Relaxed structures from a DFT study of interstitial H in amorphous InGaZnO4 of low density (4.75 g/cm³)

They can include metastable forms and reference structures, such as a clean host or a free molecule. Learned potentials proposed many of the starting structures, and made any amorphous part.

A periodic cell (24 Ga, 1 H, 24 In, 96 O and 24 Zn atoms, charge -1), relaxed in r2SCAN:
169
Lattice="13.7055 0 0 0 13.7055 0 0 0 13.7055" pbc="T T T"
In 7.044 1.557 0.076
O 7.511 8.236 0.239
Zn 1.024 10.816 0.194
O 13.2 0.983 0.32
Ga 7.563 6.401 0.429
Ga 3.101 8.244 0.371
O 4.846 7.95 0.715
O 10.283 11.53 0.723
Ga 10.26 7.525 0.806
In 3.919 11.395 0.786
O 8.604 0.462 0.859
O 11.7 6.333 0.923
O 6.293 5.2 1.044
O 5.836 10.643 1.023
Zn 3.809 1.982 1.075
In 10.288 4.41 1.089
In 13.685 6.877 1.099
O 2.434 9.872 1.13
O 2.073 7.026 1.244
O 5.623 2.335 1.32
O 9.124 6.126 1.3
O 13.459 11.938 1.309
In 1.042 0.065 1.384
Zn 12.277 1.939 1.637
Ga 6.394 8.963 1.598
O 8.706 3.089 1.772
Zn 4.995 6.42 1.94
O 2.318 1.579 2.127
O 10.498 8.727 2.099
O 11.83 3.678 2.188
O 13.399 8.634 2.244
Zn 6.822 3.671 2.277
Ga 9.179 1.39 2.426
In 9.674 10.64 2.429
O 10.939 0.912 2.649
O 7.786 9.819 2.651
O 3.702 12.164 2.699
O 0.498 5.682 2.826
Zn 1.502 9.08 2.835
O 3.742 5.295 2.87
Ga 2.227 6.283 3.003
O 6.013 7.742 3.033
Ga 11.912 8.671 3.337
In 13.122 11.707 3.351
O 13.326 1.842 3.523
O 1.077 13.286 3.47
In 13.287 4.036 3.646
O 11.465 10.488 3.727
O 2.514 7.858 3.903
Ga 2.288 11.924 3.855
O 1.083 10.589 3.953
O 8.523 1.143 4.071
In 1.712 1.551 4.122
O 6.407 4.017 4.09
Zn 4.817 12.596 4.24
Ga 11.869 0.912 4.276
O 8.978 11.624 4.293
Zn 4.698 4.822 4.422
Ga 7.556 10.371 4.369
O 5.547 0.612 4.732
O 1.369 3.549 4.674
O 12.165 12.892 4.715
Ga 5.854 7.943 4.843
O 11.726 7.822 4.876
O 6.349 11.655 4.893
In 7.513 13.421 4.989
O 12.147 4.742 5.221
Zn 10.707 11.682 5.243
O 3.142 12.453 5.353
O 7.238 9.014 5.534
O 4.581 9.018 5.64
O 5.604 6.294 5.659
O 11.51 1.598 5.944
In 7.198 4.299 5.93
O 2.918 1.804 5.961
In 12.834 6.603 5.976
In 2.66 8.315 5.989
O 3.743 4.553 6.099
Ga 4.765 1.379 6.164
In 10.823 3.519 6.168
O 1.153 6.851 6.173
Ga 2.227 3.58 6.289
O 8.816 3.1 6.586
Zn 5.934 10.051 6.712
O 5.922 2.715 6.878
Ga 3.015 11.626 6.972
O 10.435 12.204 7.026
H 7.68 5.467 7.111
Ga 4.533 5.89 7.122
O 2.024 10.028 7.06
O 7.434 13.482 7.151
Zn 11.025 0.313 7.393
O 4.721 11.325 7.495
O 4.656 0.299 7.666
Zn 7.923 1.574 7.705
O 3.348 7.117 7.722
O 1.349 4.106 7.79
O 10.747 4.74 7.851
Zn 8.781 11.959 7.856
Ga 5.955 12.571 8.05
O 13.032 6.483 8.069
O 7.184 10.908 8.082
In 1.437 6.205 8.196
O 1.988 12.492 8.283
O 9.764 1.461 8.422
Zn 9.423 3.527 8.549
Ga 5.484 3.17 8.638
In 2.878 0.704 8.716
O 5.146 5.008 8.656
O 0.934 1.355 8.953
Zn 0.318 3.107 9.109
Ga 11.871 5.513 9.073
In 1.532 10.432 9.066
O 11.852 13.523 9.201
O 3.993 2.442 9.423
O 7.066 2.54 9.386
Zn 0.098 13.4 9.554
O 9.186 11.768 9.812
Zn 7.803 10.321 9.893
O 13.446 11.339 9.896
O 5.979 12.744 9.912
O 12.68 4.109 10.003
O 3.365 10.553 9.985
In 11.225 11.686 9.97
Zn 10.374 0.896 10.139
O 2.107 6.004 10.178
O 0.723 8.774 10.159
O 8.625 8.528 10.331
O 9.529 3.588 10.413
In 4.124 5.675 10.402
O 11.21 6.625 10.409
O 11.414 9.662 10.609
Zn 4.26 12.115 10.701
O 3.278 0.091 10.783
O 5.162 7.382 10.854
Ga 10.307 8.209 10.88
Ga 8.099 2.642 10.964
Ga 13.215 9.803 11.041
O 8.61 0.801 11.239
Zn 11.299 3.389 11.235
In 4.284 9.255 11.244
Ga 7.08 13.431 11.17
O 6.42 9.79 11.279
Zn 1.352 7.333 11.394
In 4.351 2.036 11.451
O 0.475 -0.001 11.553
O 11.419 1.539 11.622
In 7.111 7.837 11.614
O 4.648 4.126 11.705
O 5.899 0.8 12.178
O 11.404 12.604 12.202
Ga 2.161 0.132 12.254
O 7.446 5.971 12.339
O 2.732 8.374 12.314
Ga 12.597 0.414 12.364
In 11.829 6.13 12.387
O 7.683 12.222 12.428
O 4.425 11.21 12.462
O 7.462 3.154 12.572
O 0.033 6.792 12.688
O 10.414 7.776 12.697
Zn 6.145 4.568 12.776
O 13.325 10.189 12.812
O 11.062 4.305 12.883
Zn 6.396 10.898 12.903
O 3 1.621 13.012
In 9.483 12.933 13.104
Zn 12.016 11.291 13.687
O 2.177 12.606 13.7

A periodic cell (24 Ga, 1 H, 24 In, 96 O and 24 Zn atoms, charge -1), relaxed in HSE06:
169
Lattice="13.7055 0 0 0 13.7055 0 0 0 13.7055" pbc="T T T"
Zn 11.991 11.396 0.033
O 2.183 12.633 0.011
In 7.004 1.573 0.071
Zn 0.993 10.876 0.145
O 7.49 8.261 0.24
O 13.293 1.135 0.356
Ga 7.568 6.437 0.411
Ga 3.098 8.252 0.354
Ga 10.311 7.537 0.783
O 4.829 7.981 0.75
In 3.908 11.374 0.776
O 10.218 11.382 0.797
O 8.505 0.474 0.935
O 11.723 6.324 0.894
O 6.31 5.231 1.032
O 5.826 10.654 1.032
Zn 3.784 2.026 1.079
In 10.306 4.429 1.084
In 0.002 6.832 1.083
O 2.393 9.882 1.073
O 9.152 6.143 1.223
O 2.08 7.045 1.248
O 5.609 2.369 1.312
O 13.46 11.985 1.336
In 1.057 0.09 1.396
Ga 6.388 8.976 1.614
Zn 12.294 1.98 1.692
O 8.727 3.117 1.792
Zn 5.004 6.435 1.939
O 2.324 1.585 2.163
O 11.803 3.712 2.24
O 10.49 8.632 2.18
O 13.396 8.563 2.249
Zn 6.828 3.705 2.266
Ga 9.165 1.422 2.448
In 9.682 10.534 2.524
O 10.928 0.929 2.637
O 7.765 9.82 2.692
O 3.669 12.179 2.66
O 0.534 5.63 2.783
Zn 1.489 9.084 2.805
O 3.754 5.318 2.885
Ga 2.234 6.291 2.997
O 6.012 7.749 3.049
Ga 11.942 8.624 3.365
In 13.112 11.726 3.36
O 1.054 13.312 3.482
O 13.291 1.859 3.576
In 13.278 4.059 3.669
O 11.519 10.446 3.742
Ga 2.268 11.944 3.826
O 2.469 7.861 3.912
O 1.072 10.608 3.908
O 8.58 1.111 4.108
In 1.684 1.568 4.134
O 6.427 4.009 4.096
Zn 4.795 12.617 4.193
Ga 11.83 0.901 4.276
Zn 4.712 4.81 4.427
Ga 7.541 10.37 4.408
O 9.029 11.524 4.399
O 5.516 0.634 4.732
O 1.334 3.544 4.705
O 12.114 12.878 4.724
O 6.363 11.712 4.787
Ga 5.851 7.924 4.855
O 11.753 7.851 4.943
In 7.459 13.461 4.967
O 12.131 4.765 5.228
Zn 10.755 11.576 5.302
O 3.139 12.439 5.317
O 7.212 9.011 5.561
O 5.605 6.277 5.667
O 4.571 8.965 5.672
O 11.461 1.593 5.938
In 7.213 4.269 5.933
O 2.901 1.804 5.951
In 12.828 6.605 6.022
In 2.643 8.29 5.993
In 10.815 3.533 6.147
O 3.739 4.537 6.098
Ga 4.738 1.379 6.177
O 1.142 6.829 6.185
Ga 2.221 3.575 6.299
O 8.834 3.091 6.596
Zn 5.913 9.965 6.786
O 5.914 2.705 6.885
Ga 3.023 11.611 6.929
O 2.031 10.015 7.044
H 7.688 5.477 7.069
Ga 4.529 5.871 7.119
O 7.436 13.462 7.13
O 10.554 12 7.166
Zn 11.044 0.345 7.402
O 4.732 11.329 7.43
O 4.651 0.297 7.673
Zn 7.9 1.569 7.733
O 3.336 7.09 7.705
O 1.353 4.089 7.807
Zn 8.715 12.01 7.825
O 10.802 4.681 7.864
O 13.041 6.5 8.094
O 7.158 10.89 8.087
Ga 5.934 12.556 8.055
In 1.443 6.177 8.195
O 2.048 12.473 8.251
O 9.727 1.388 8.452
Ga 5.47 3.163 8.645
Zn 9.493 3.454 8.566
In 2.869 0.664 8.748
O 5.121 4.994 8.66
O 0.945 1.339 9.027
In 1.572 10.447 9.047
Ga 11.89 5.509 9.086
O 11.827 13.463 9.129
Zn 0.335 3.102 9.163
In 11.252 11.458 9.222
O 3.995 2.41 9.434
O 7.051 2.54 9.383
O 13.419 11.346 9.71
O 9.265 11.735 9.715
Zn 0 13.458 9.667
Zn 7.855 10.326 9.887
O 5.994 12.75 9.916
O 12.716 4.151 10.034
O 3.404 10.549 9.964
Zn 10.354 0.698 10.18
O 2.119 6.04 10.167
O 0.733 8.875 10.213
O 8.651 8.52 10.325
O 9.507 3.626 10.421
In 4.122 5.695 10.402
O 11.203 6.608 10.414
O 11.425 9.648 10.379
Zn 4.27 12.115 10.722
O 3.265 0.078 10.807
O 5.184 7.395 10.794
Ga 8.1 2.645 10.948
Ga 10.346 8.221 10.851
Ga 13.159 9.926 10.977
O 8.592 0.821 11.212
Zn 11.279 3.392 11.218
In 4.306 9.254 11.223
Ga 7.077 13.452 11.187
O 6.442 9.787 11.276
O 11.623 1.56 11.365
Zn 1.338 7.38 11.379
In 4.335 2.055 11.457
In 7.119 7.836 11.562
O 0.441 13.659 11.636
O 4.645 4.144 11.694
O 5.879 0.814 12.178
Ga 2.143 0.149 12.266
O 7.438 6.001 12.327
O 2.796 8.328 12.29
In 11.85 6.12 12.372
O 7.678 12.24 12.442
Ga 12.592 0.528 12.455
O 4.425 11.183 12.464
O 7.449 3.144 12.559
O 11.344 12.872 12.598
O 0.051 6.763 12.685
O 10.508 7.841 12.681
O 13.269 10.328 12.739
Zn 6.158 4.582 12.761
O 11.088 4.297 12.888
Zn 6.402 10.883 12.908
O 2.989 1.647 13.005
In 9.416 12.861 13.306

A periodic cell (24 Ga, 1 H, 24 In, 96 O and 24 Zn atoms, charge -1), relaxed in r2SCAN:
169
Lattice="13.7055 0 0 0 13.7055 0 0 0 13.7055" pbc="T T T"
O 7.555 8.174 0.129
Zn 12.117 11.429 0.109
O 2.163 12.679 0.056
Zn 1.159 10.884 0.249
In 6.629 1.134 0.25
Ga 7.646 6.336 0.315
O 13.121 0.895 0.412
Ga 3.172 8.384 0.422
O 4.901 7.918 0.646
O 10.338 11.582 0.754
Ga 10.376 7.47 0.852
O 8.51 0.482 1.008
O 5.496 2.715 0.996
O 11.812 6.279 0.958
In 4.095 11.755 0.96
Zn 3.871 1.689 1.12
In 10.358 4.39 1.127
O 6.347 5.285 1.059
In 0.08 6.915 1.12
O 5.859 10.604 1.098
O 2.581 10.003 1.198
O 9.185 6.105 1.251
O 2.168 7.116 1.296
O 5.16 13.668 1.393
In 1.044 0.028 1.534
Ga 6.423 8.893 1.485
O 13.533 11.944 1.497
Zn 12.242 1.851 1.752
Zn 4.983 6.403 1.891
O 8.809 3.186 2.03
Zn 6.841 3.697 2.095
O 2.294 1.561 2.184
O 11.901 3.636 2.206
O 10.637 8.662 2.156
O 13.52 8.66 2.281
In 9.776 10.539 2.375
Ga 9.141 1.436 2.506
O 7.891 9.674 2.522
O 10.862 0.892 2.824
O 0.572 5.675 2.829
Zn 1.624 9.248 2.829
O 3.811 5.399 3.017
Ga 2.273 6.343 3.049
O 6.026 7.736 2.981
O 3.765 12.033 3.057
Ga 12.062 8.712 3.39
Zn 5.284 13.233 3.368
O 13.323 1.807 3.59
In 13.324 11.732 3.583
In 13.335 4.047 3.66
O 11.585 10.534 3.726
O 1.248 13.257 3.727
O 6.402 3.935 3.93
O 2.466 7.919 3.96
Ga 7.423 10.481 4.064
O 1.242 10.599 4.131
O 9.014 11.553 4.118
O 8.377 1.178 4.201
In 1.718 1.563 4.181
Ga 11.878 0.936 4.401
Ga 2.518 11.961 4.391
Zn 4.863 4.858 4.502
O 6.393 11.934 4.482
H 4.351 9.665 4.742
O 5.665 0.905 4.784
O 1.374 3.543 4.753
Ga 5.985 7.868 4.765
O 12.219 12.921 4.888
O 11.853 7.95 4.977
Zn 10.71 11.716 5.106
In 7.189 2.638 5.22
O 12.115 4.787 5.179
In 7.915 13.152 5.247
O 4.527 8.998 5.424
O 7.159 9.19 5.373
O 5.695 6.367 5.732
O 11.349 1.731 5.961
In 12.847 6.584 6.009
In 2.51 8.255 6.015
O 2.876 1.744 6.052
In 10.661 3.699 6.085
O 3.877 4.457 6.158
O 1.175 6.648 6.172
Ga 4.67 1.206 6.272
Ga 2.29 3.578 6.338
O 8.66 3.41 6.493
O 9.734 12.637 6.51
Zn 6.054 10.019 6.718
Ga 2.927 11.604 6.754
O 5.94 2.429 7.039
Ga 4.603 5.866 7.136
O 2.022 9.93 7.119
Zn 10.782 0.427 7.327
O 4.676 11.184 7.274
O 7.215 13.378 7.289
O 3.373 7.102 7.639
O 4.46 0.073 7.683
O 1.41 4.054 7.859
O 10.662 4.721 7.903
Zn 8.679 11.992 7.98
O 13.046 6.437 8.096
Ga 5.772 12.398 8.113
Zn 7.559 1.357 8.159
In 1.472 6.145 8.238
O 7.139 10.782 8.153
O 1.96 12.415 8.163
O 9.482 1.468 8.385
Zn 9.253 3.505 8.493
In 2.723 0.63 8.732
Ga 5.397 3.175 8.688
O 5.184 5.011 8.69
O 0.77 1.294 8.895
Zn 0.245 3.077 9.092
Ga 11.833 5.502 9.082
In 1.587 10.5 9.099
O 11.616 13.451 9.059
O 3.88 2.391 9.367
O 6.859 2.473 9.626
Zn 13.594 13.432 9.58
O 9.172 11.667 9.799
O 13.394 11.425 9.942
O 5.948 12.64 9.94
O 12.636 4.097 10.006
Zn 7.783 10.225 9.959
O 3.427 10.636 10.015
Zn 10.273 0.927 10.086
O 2.18 6.075 10.2
O 0.753 8.88 10.223
In 11.183 11.716 10.2
O 9.402 3.493 10.389
O 11.237 6.618 10.444
O 8.653 8.47 10.397
In 4.194 5.681 10.488
O 11.437 9.681 10.74
O 3.142 0.085 10.781
O 5.15 7.449 10.806
Zn 4.23 12.196 10.886
Ga 10.344 8.197 10.96
Ga 13.254 9.895 11.122
O 8.596 0.724 11.197
Ga 8.025 2.589 11.151
Zn 11.184 3.42 11.203
Ga 7.045 13.391 11.177
In 4.308 9.331 11.303
In 4.263 2.027 11.425
Zn 1.417 7.412 11.415
O 6.449 9.772 11.367
O 11.437 1.56 11.49
O 0.391 0.064 11.566
In 7.085 7.755 11.626
O 4.715 4.073 11.676
O 5.783 0.724 12.07
Ga 2.069 0.179 12.3
O 7.365 5.82 12.278
O 11.345 12.672 12.256
Ga 12.544 0.493 12.409
In 11.923 6.101 12.409
O 2.749 8.468 12.367
O 7.641 12.28 12.535
O 4.437 11.259 12.578
O 0.103 6.825 12.705
O 7.472 2.86 12.828
O 10.523 7.753 12.756
O 11.054 4.307 12.878
O 13.405 10.355 12.874
O 2.947 1.641 13.011
Zn 6.106 4.256 13.01
Zn 6.387 10.897 12.98
In 9.432 12.999 13.228

A periodic cell (24 Ga, 1 H, 24 In, 96 O and 24 Zn atoms, charge -1), relaxed in HSE06:
169
Lattice="13.7055 0 0 0 13.7055 0 0 0 13.7055" pbc="T T T"
O 7.541 8.174 0.128
Zn 12.118 11.422 0.122
O 2.16 12.702 0.056
In 6.624 1.145 0.233
Zn 1.164 10.912 0.245
Ga 7.655 6.344 0.314
O 13.114 0.901 0.427
Ga 3.174 8.394 0.423
O 4.896 7.934 0.669
O 10.333 11.532 0.782
Ga 10.398 7.466 0.868
O 8.503 0.483 0.993
O 5.506 2.704 1.002
O 6.357 5.29 1.046
O 11.827 6.283 0.966
In 4.108 11.757 0.957
Zn 3.866 1.693 1.107
In 10.364 4.391 1.131
In 0.092 6.896 1.128
O 5.864 10.607 1.086
O 9.2 6.103 1.233
O 2.577 10.008 1.188
O 2.166 7.143 1.311
O 5.162 13.669 1.366
In 1.041 0.035 1.529
Ga 6.424 8.9 1.488
O 13.531 11.958 1.501
Zn 12.247 1.87 1.771
Zn 5.002 6.41 1.891
O 8.818 3.177 2.005
Zn 6.843 3.704 2.089
O 2.283 1.565 2.173
O 11.894 3.656 2.223
O 10.63 8.632 2.199
O 13.511 8.618 2.308
In 9.787 10.505 2.412
Ga 9.136 1.434 2.498
O 7.887 9.695 2.525
O 10.855 0.908 2.828
O 0.599 5.641 2.803
Zn 1.616 9.236 2.829
O 3.824 5.421 3.022
Ga 2.279 6.346 3.048
O 6.042 7.745 2.989
O 3.77 12.05 3.042
Ga 12.064 8.696 3.421
Zn 5.296 13.245 3.353
O 13.312 1.824 3.599
In 13.328 11.742 3.577
In 13.318 4.07 3.676
O 11.609 10.524 3.732
O 1.248 13.274 3.713
O 6.419 3.933 3.93
O 2.443 7.91 3.982
Ga 7.429 10.483 4.075
O 1.241 10.617 4.102
O 9.039 11.518 4.147
O 8.361 1.163 4.188
In 1.705 1.581 4.158
Ga 11.876 0.942 4.401
Ga 2.518 11.972 4.37
Zn 4.878 4.856 4.498
O 6.435 11.962 4.458
O 5.647 0.929 4.764
O 1.345 3.544 4.753
Ga 5.99 7.863 4.77
H 4.351 9.651 4.78
O 12.22 12.925 4.869
O 11.839 7.956 5.014
Zn 10.736 11.697 5.128
In 7.181 2.625 5.21
O 12.1 4.799 5.195
In 7.951 13.143 5.247
O 4.524 8.971 5.442
O 7.147 9.196 5.376
O 5.709 6.366 5.741
O 11.349 1.742 5.957
O 2.873 1.759 6.002
In 2.493 8.249 6.025
In 10.651 3.701 6.093
O 3.862 4.47 6.137
In 12.806 6.591 6.056
O 1.125 6.688 6.203
Ga 4.656 1.213 6.25
Ga 2.286 3.578 6.318
O 8.657 3.399 6.467
O 9.743 12.638 6.515
Ga 2.927 11.602 6.747
Zn 6.049 9.992 6.751
O 5.922 2.431 7.019
Ga 4.596 5.862 7.124
O 2.025 9.927 7.119
Zn 10.785 0.437 7.333
O 4.684 11.199 7.255
O 7.222 13.377 7.278
O 3.357 7.084 7.62
O 4.446 0.079 7.659
O 1.419 4.056 7.845
O 10.647 4.741 7.896
Zn 8.68 11.974 7.977
Zn 7.578 1.362 8.141
O 13.036 6.42 8.122
Ga 5.77 12.412 8.099
In 1.464 6.135 8.233
O 7.138 10.775 8.159
O 1.977 12.399 8.171
O 9.498 1.496 8.374
Zn 9.245 3.528 8.504
Ga 5.394 3.17 8.671
O 5.154 5.001 8.68
In 2.735 0.605 8.752
O 0.795 1.285 8.903
Zn 0.263 3.073 9.081
Ga 11.819 5.487 9.1
In 1.595 10.492 9.095
O 11.607 13.446 9.079
O 3.902 2.362 9.377
O 6.886 2.523 9.577
Zn 13.583 13.444 9.594
O 9.203 11.626 9.781
O 13.39 11.425 9.942
O 5.934 12.651 9.927
O 12.623 4.068 9.989
Zn 7.8 10.199 9.952
O 3.426 10.61 10.018
Zn 10.262 0.933 10.087
O 2.188 6.081 10.183
O 0.763 8.897 10.236
In 11.19 11.711 10.212
O 9.409 3.5 10.401
O 8.665 8.448 10.415
In 4.191 5.684 10.476
O 11.244 6.607 10.468
O 11.445 9.678 10.745
O 3.13 0.069 10.791
O 5.16 7.438 10.794
Zn 4.222 12.179 10.882
Ga 10.358 8.192 10.975
O 8.551 0.738 11.12
Ga 8.019 2.593 11.124
Ga 13.259 9.907 11.122
Zn 11.187 3.414 11.229
Ga 7.025 13.403 11.168
In 4.316 9.316 11.294
In 4.255 2.042 11.43
Zn 1.421 7.407 11.418
O 6.449 9.755 11.361
O 11.418 1.551 11.508
O 0.369 0.076 11.584
In 7.084 7.748 11.619
O 4.701 4.086 11.668
O 5.77 0.735 12.062
Ga 2.054 0.193 12.297
O 7.377 5.833 12.279
O 11.315 12.672 12.289
Ga 12.524 0.495 12.431
In 11.932 6.108 12.429
O 2.784 8.437 12.363
O 7.645 12.289 12.515
O 4.433 11.247 12.579
O 0.115 6.8 12.72
O 7.449 2.853 12.794
O 10.551 7.766 12.774
O 11.081 4.317 12.898
O 13.411 10.368 12.87
O 2.933 1.659 12.991
Zn 6.117 4.275 12.985
Zn 6.385 10.896 12.964
In 9.416 12.935 13.283

A periodic cell (24 Ga, 24 In, 96 O and 24 Zn atoms), relaxed in r2SCAN:
168
Lattice="13.7055 0 0 0 13.7055 0 0 0 13.7055" pbc="T T T"
O 7.522 8.229 0.067
O 2.172 12.72 0.062
In 6.624 1.21 0.161
Ga 7.65 6.393 0.248
Zn 12.106 11.529 0.205
Zn 1.163 10.92 0.297
O 13.074 0.927 0.396
Ga 3.179 8.486 0.386
O 4.885 7.947 0.55
O 10.338 11.675 0.826
In 4.14 11.843 0.806
O 5.489 2.764 0.946
Ga 10.366 7.5 0.861
O 5.814 10.627 0.9
O 8.477 0.53 0.969
O 6.346 5.341 0.985
O 11.799 6.308 0.986
Zn 3.871 1.756 1.081
In 10.374 4.443 1.139
In 0.071 6.933 1.139
O 9.165 6.144 1.222
O 2.606 10.092 1.249
O 5.158 0.02 1.301
O 2.149 7.269 1.326
Ga 6.383 8.949 1.43
In 1.005 0.129 1.492
O 13.58 12.018 1.573
Zn 12.196 1.879 1.739
Zn 4.998 6.462 1.847
O 8.822 3.221 1.966
Zn 6.851 3.758 2.016
O 2.326 1.55 2.187
O 10.636 8.692 2.168
O 11.884 3.647 2.255
O 13.531 8.673 2.33
O 7.823 9.822 2.417
In 9.762 10.549 2.388
Ga 9.133 1.478 2.462
O 10.845 0.901 2.82
O 0.619 5.652 2.784
Zn 1.668 9.095 2.848
O 3.831 5.356 2.894
O 5.913 7.856 2.947
Ga 2.321 6.322 3.019
O 4.057 11.996 2.999
Zn 5.429 13.403 3.276
Ga 12.054 8.702 3.413
O 13.387 1.725 3.515
In 13.38 11.721 3.638
In 13.36 4.046 3.654
O 11.663 10.53 3.749
O 6.448 4.003 3.847
Ga 2.572 11.784 3.837
O 1.397 13.199 3.757
O 2.564 7.85 4
Ga 7.373 10.544 4.018
O 8.329 1.212 4.129
In 1.768 1.556 4.192
O 1.351 10.54 4.191
O 9.089 11.475 4.17
O 6.534 12.143 4.34
Ga 11.91 0.931 4.368
Zn 4.875 4.884 4.419
O 5.495 1.093 4.674
O 1.38 3.527 4.737
Ga 5.811 7.97 4.76
O 12.281 12.929 4.897
O 11.828 7.926 4.984
In 7.137 2.67 5.144
Zn 10.796 11.66 5.136
O 12.154 4.77 5.191
In 8.122 13.162 5.191
O 7.143 9.235 5.256
O 5.681 6.329 5.619
O 4.593 8.923 5.792
O 11.389 1.744 5.918
In 12.867 6.588 6.011
O 2.807 1.716 6.127
In 10.65 3.7 6.06
O 3.883 4.415 6.093
In 2.678 8.203 6.078
O 1.19 6.723 6.205
Ga 4.648 1.267 6.259
Ga 2.28 3.593 6.339
O 8.651 3.324 6.475
O 9.849 12.648 6.508
Zn 6.016 9.936 6.695
O 4.805 11.46 6.936
O 5.951 2.467 6.99
Ga 4.652 5.825 7.064
O 7.337 13.487 7.187
Zn 10.866 0.463 7.325
O 2.058 9.812 7.334
O 4.516 0.182 7.727
O 3.395 6.954 7.739
Ga 3.262 11.169 7.745
O 1.376 4.066 7.842
O 10.648 4.79 7.849
Zn 8.719 12.003 7.915
Zn 7.687 1.523 7.984
O 7.125 10.835 8.042
Ga 5.908 12.545 7.981
O 13.033 6.485 8.101
In 1.45 6.147 8.252
O 1.942 12.387 8.254
O 9.592 1.545 8.363
Zn 9.301 3.575 8.507
O 5.25 5.005 8.639
In 2.695 0.689 8.661
Ga 5.424 3.171 8.66
O 0.741 1.317 8.892
Zn 0.208 3.104 9.078
Ga 11.806 5.552 9.065
O 11.619 13.439 9.064
In 1.22 10.479 9.161
O 3.869 2.444 9.329
O 6.916 2.485 9.551
Zn 13.543 13.506 9.64
O 3.427 10.665 9.668
O 9.12 11.694 9.75
O 6 12.658 9.838
Zn 7.751 10.237 9.853
O 12.612 4.144 9.979
Zn 10.29 0.973 10.069
O 13.281 11.437 10.076
O 2.127 6.098 10.233
In 11.101 11.748 10.24
O 9.419 3.555 10.398
In 4.161 5.7 10.354
O 11.207 6.649 10.445
O 8.598 8.493 10.37
O 0.6 8.893 10.354
O 3.129 0.115 10.724
Zn 4.274 12.279 10.738
O 5.054 7.489 10.766
O 11.324 9.723 10.839
Ga 10.266 8.197 10.973
Ga 8.027 2.628 11.097
Ga 7.076 13.433 11.093
O 8.621 0.768 11.176
Zn 11.194 3.462 11.209
In 4.234 9.39 11.165
O 6.371 9.804 11.211
Ga 13.109 9.885 11.297
O 11.526 1.603 11.396
In 4.256 2.077 11.38
Zn 1.419 7.424 11.459
O 0.392 0.045 11.591
O 4.701 4.122 11.599
In 6.995 7.794 11.572
O 5.781 0.74 11.984
O 7.359 5.875 12.209
Ga 2.092 0.19 12.265
O 2.679 8.651 12.339
O 11.309 12.716 12.277
Ga 12.529 0.515 12.392
In 11.915 6.131 12.405
O 4.362 11.291 12.384
O 7.641 12.291 12.445
O 0.082 6.876 12.736
O 7.435 2.917 12.756
O 10.51 7.763 12.764
Zn 6.369 10.904 12.814
Zn 6.09 4.343 12.925
O 11.105 4.317 12.902
O 2.949 1.662 12.976
O 13.351 10.394 13.01
In 9.389 13.006 13.241
